Relaxed crystal structures

VOF2 (Fdd2), relaxed in r2SCAN:
{"group": "Fdd2", "cell": {"a": 10.239, "b": 10.188, "c": 10.176}, "sites": [["V", "16b", 0.1352, 0.1062, 0.108], ["O", "16b", 0.1811, -0.0002, 0.0009], ["F", "16b", 0.0004, 0.1882, 0.002], ["F", "8a", 0, 0, 0.1886], ["F", "8a", 0, 0, 0.8123]]}

V3O2F4 (P42/mnm), relaxed in r2SCAN:
{"group": "P4_2/mnm", "cell": {"a": 4.683, "c": 9.206}, "sites": [["V", "2a", 0, 0, 0], ["V", "4e", 0, 0, 0.3542], ["O", "4f", 0.2907, 0.2907, 0], ["F", "8j", 0.307, 0.307, 0.3275]]}

V3OF5 (Pmn21), relaxed in r2SCAN:
{"group": "Pmn2_1", "cell": {"a": 9.581, "b": 4.711, "c": 4.699}, "sites": [["V", "2a", 0, 0.7774, 0.012], ["V", "4b", 0.1583, 0.2447, 0.4771], ["O", "2a", 0, 0.0669, 0.2984], ["F", "2a", 0, 0.4624, 0.6921], ["F", "4b", 0.1686, 0.9525, 0.7972], ["F", "4b", 0.1696, 0.5648, 0.1847]]}

V3NF5 (Pmn21), relaxed in r2SCAN:
{"group": "Pmn2_1", "cell": {"a": 9.174, "b": 4.8, "c": 4.778}, "sites": [["V", "2a", 0, 0.7857, 0.012], ["V", "4b", 0.1505, 0.2465, 0.4734], ["N", "2a", 0, 0.0524, 0.2787], ["F", "2a", 0, 0.4679, 0.6928], ["F", "4b", 0.1718, 0.9489, 0.7843], ["F", "4b", 0.1694, 0.5584, 0.1758]]}

Cr2VF6 (P21/c), relaxed in r2SCAN:
{"group": "P2_1/n", "cell": {"a": 4.712, "b": 4.726, "c": 10.219, "beta": 94.15}, "sites": [["V", "2a", 0, 0, 0], ["Cr", "4e", 0.9941, 0.9806, 0.3328], ["F", "4e", 0.3172, 0.2905, 0.0134], ["F", "4e", 0.2955, 0.2714, 0.3472], ["F", "4e", 0.3136, 0.3231, 0.6691]]}

V3OF5 (Pmn21), relaxed in r2SCAN+U:
{"group": "Pmn2_1", "cell": {"a": 9.605, "b": 4.726, "c": 4.716}, "sites": [["V", "2a", 0, 0.7772, 0.012], ["V", "4b", 0.1585, 0.2451, 0.478], ["O", "2a", 0, 0.0668, 0.2987], ["F", "2a", 0, 0.4627, 0.6927], ["F", "4b", 0.1686, 0.9526, 0.7977], ["F", "4b", 0.1698, 0.5649, 0.1849]]}
